Relaxed structures from a DFT study of a free-standing (110) film of 8 cation layers cut from polar orthorhombic (Pca21) HfO2; polar axis c, with 4 H2O taken up on each face per 36 Å² cell

They can include metastable forms, forms that only their symmetry keeps from distorting, and reference structures, such as a clean host or a free molecule. Many lattices were held, and may come from another functional. Learned potentials proposed many of the starting structures, and made any amorphous part.

A film (16 H, 16 Hf and 40 O atoms), relaxed in r2SCAN+rVV10:
72
Lattice="5.0381 0 0 0 7.2419 0 0 0 31.7" pbc="T T F"
O 3.49 5.734 6.983
H 2.141 2.807 7.104
H 3.069 4.864 7.111
H 2.782 6.37 7.183
H 0.293 6.955 7.219
O 0.94 0.225 7.721
H 0.27 1.89 7.698
O 0.071 2.858 7.803
H 4.093 2.969 7.816
O 2.6 3.115 7.891
H 4.366 5.405 8.445
H 3.133 1.396 8.645
O 4.955 5.258 9.228
O 3.157 0.702 9.325
Hf 1.285 3.543 9.542
O 2.361 5.326 9.665
Hf 1.242 7.019 9.709
O 0.616 1.71 10.199
O 3.074 3.162 10.595
Hf 3.733 5.153 11.153
Hf 3.811 1.43 11.28
O 5.029 6.799 11.415
O 0.497 4.063 11.459
O 2.526 7.032 11.537
O 5.032 1.74 12.938
O 3.02 4.618 12.957
O 2.514 1.896 13.063
Hf 1.254 0.044 13.185
Hf 1.224 3.548 13.299
O 0.524 5.489 13.806
O 3.057 6.983 14.269
Hf 3.753 1.687 14.771
Hf 3.751 5.185 14.896
O 5.009 3.362 15.02
O 0.541 0.628 15.11
O 2.488 3.492 15.149
O 3.06 1.139 16.59
O 5.006 5.517 16.552
O 2.49 5.648 16.679
Hf 1.232 3.824 16.804
Hf 1.234 0.08 16.929
O 0.537 2.027 17.431
O 3.044 3.52 17.892
Hf 3.742 5.461 18.401
Hf 3.773 1.723 18.516
O 5.033 7.113 18.636
O 0.502 4.392 18.743
O 2.514 0.027 18.763
O 0.006 1.978 20.164
O 3.016 4.946 20.241
O 2.51 2.21 20.284
Hf 1.292 0.338 20.419
Hf 1.214 3.856 20.547
O 0.554 5.847 21.104
O 3.134 0.058 21.501
Hf 3.76 1.991 21.991
O 4.88 3.684 22.035
Hf 3.804 5.466 22.159
O 0.637 1.066 22.374
O 2.436 3.752 22.473
H 0.614 0.373 23.054
H 1.847 3.605 23.256
O 0.082 5.894 23.807
H 1.575 6.041 23.884
O 2.591 6.151 23.898
O 3.46 1.542 23.978
H 2.79 7.119 24.003
H 2.813 2.054 24.481
H 0.262 2.638 24.515
H 0.55 4.144 24.591
H 4.661 6.203 24.595
O 0.971 3.273 24.717

A film (16 H, 16 Hf and 40 O atoms), relaxed in r2SCAN+rVV10:
72
Lattice="5.0381 0 0 0 7.2419 0 0 0 32.6" pbc="T T F"
O 3.483 5.733 7.003
H 2.131 2.807 7.112
H 3.06 4.863 7.129
H 2.776 6.369 7.202
H 0.29 6.952 7.228
O 0.937 0.222 7.731
H 0.261 1.889 7.71
O 0.061 2.857 7.818
H 4.083 2.968 7.828
O 2.59 3.117 7.899
H 4.361 5.404 8.457
H 3.129 1.392 8.655
O 4.951 5.257 9.24
O 3.153 0.7 9.336
Hf 1.28 3.542 9.553
O 2.357 5.324 9.677
Hf 1.238 7.018 9.719
O 0.612 1.708 10.21
O 3.069 3.161 10.606
Hf 3.729 5.152 11.165
Hf 3.808 1.428 11.292
O 5.026 6.798 11.426
O 0.492 4.06 11.471
O 2.522 7.031 11.548
O 5.029 1.738 12.95
O 3.017 4.617 12.969
O 2.51 1.894 13.075
Hf 1.251 0.042 13.196
Hf 1.22 3.547 13.311
O 0.52 5.487 13.818
O 3.053 6.981 14.281
Hf 3.75 1.685 14.782
Hf 3.749 5.183 14.909
O 5.006 3.359 15.032
O 0.537 0.625 15.123
O 2.485 3.49 15.161
O 3.056 1.137 16.602
O 5.004 5.514 16.564
O 2.488 5.645 16.693
Hf 1.23 3.821 16.816
Hf 1.232 0.077 16.942
O 0.534 2.023 17.443
O 3.039 3.517 17.906
Hf 3.74 5.457 18.417
Hf 3.77 1.72 18.527
O 5.03 7.112 18.647
O 2.514 0.024 18.779
O 0.5 4.386 18.754
O 5.036 1.977 20.178
O 2.509 2.203 20.305
O 3.016 4.939 20.257
Hf 1.289 0.336 20.434
Hf 1.211 3.853 20.558
O 0.547 5.841 21.1
O 3.119 0.049 21.535
Hf 3.768 1.98 22.007
O 4.878 3.676 22.059
Hf 3.814 5.46 22.179
O 0.645 1.07 22.378
O 2.421 3.756 22.489
H 0.593 0.362 23.051
H 1.797 3.648 23.234
O 0.123 6.018 23.739
H 1.586 5.998 23.883
O 3.396 1.505 24.004
O 2.615 6.071 23.956
H 2.823 7.033 24.074
H 4.165 1.742 24.545
H 1.947 2.186 24.634
H 4.733 6.075 24.597
O 1.12 2.69 24.849
H 1.356 3.245 25.597

A film (16 H, 16 Hf and 40 O atoms), relaxed in r2SCAN+rVV10:
72
Lattice="5.0381 0 0 0 7.2419 0 0 0 33.5" pbc="T T F"
H 3.849 5.771 7.024
O 3.617 6.323 7.776
H 2.212 2.92 8.021
H 4.448 6.822 7.991
H 1.638 0.015 8.073
H 0.301 1.965 8.548
O 0.87 0.253 8.616
O 0.093 2.927 8.667
H 4.102 3.001 8.738
O 2.64 2.979 8.879
H 4.313 5.351 9.389
H 3.111 1.395 9.568
O 4.94 5.242 10.131
O 3.165 0.686 10.241
Hf 1.295 3.538 10.441
O 2.359 5.322 10.559
Hf 1.25 7.018 10.61
O 0.602 1.706 11.085
O 3.068 3.157 11.517
Hf 3.73 5.146 12.06
Hf 3.81 1.42 12.184
O 5.03 6.794 12.313
O 0.498 4.059 12.362
O 2.519 7.02 12.441
O 5.034 1.732 13.84
O 3.021 4.613 13.865
O 2.514 1.887 13.97
Hf 1.253 0.036 14.091
Hf 1.224 3.541 14.201
O 0.523 5.482 14.711
O 3.057 6.976 15.173
Hf 3.753 1.681 15.675
Hf 3.752 5.178 15.802
O 5.01 3.354 15.923
O 0.54 0.621 16.016
O 2.489 3.485 16.054
O 3.06 1.133 17.494
O 5.008 5.51 17.456
O 2.491 5.641 17.585
Hf 1.233 3.817 17.708
Hf 1.236 0.073 17.834
O 0.538 2.02 18.336
O 3.044 3.514 18.798
Hf 3.745 5.454 19.308
Hf 3.774 1.717 19.419
O 5.034 7.109 19.539
O 0.505 4.384 19.645
O 2.517 0.021 19.67
O 0.002 1.976 21.07
O 3.021 4.936 21.148
O 2.513 2.201 21.196
Hf 1.293 0.335 21.325
Hf 1.215 3.851 21.45
O 0.552 5.839 21.992
O 3.123 0.048 22.425
Hf 3.772 1.979 22.899
O 4.882 3.674 22.95
Hf 3.818 5.458 23.069
O 0.649 1.069 23.268
O 2.425 3.755 23.379
H 0.596 0.361 23.941
H 1.799 3.646 24.123
O 0.127 6.018 24.63
H 1.59 5.997 24.773
O 2.619 6.07 24.846
O 3.399 1.505 24.895
H 2.827 7.032 24.964
H 4.167 1.743 25.437
H 1.945 2.187 25.522
H 4.737 6.076 25.488
O 1.117 2.692 25.731
H 1.351 3.253 26.476
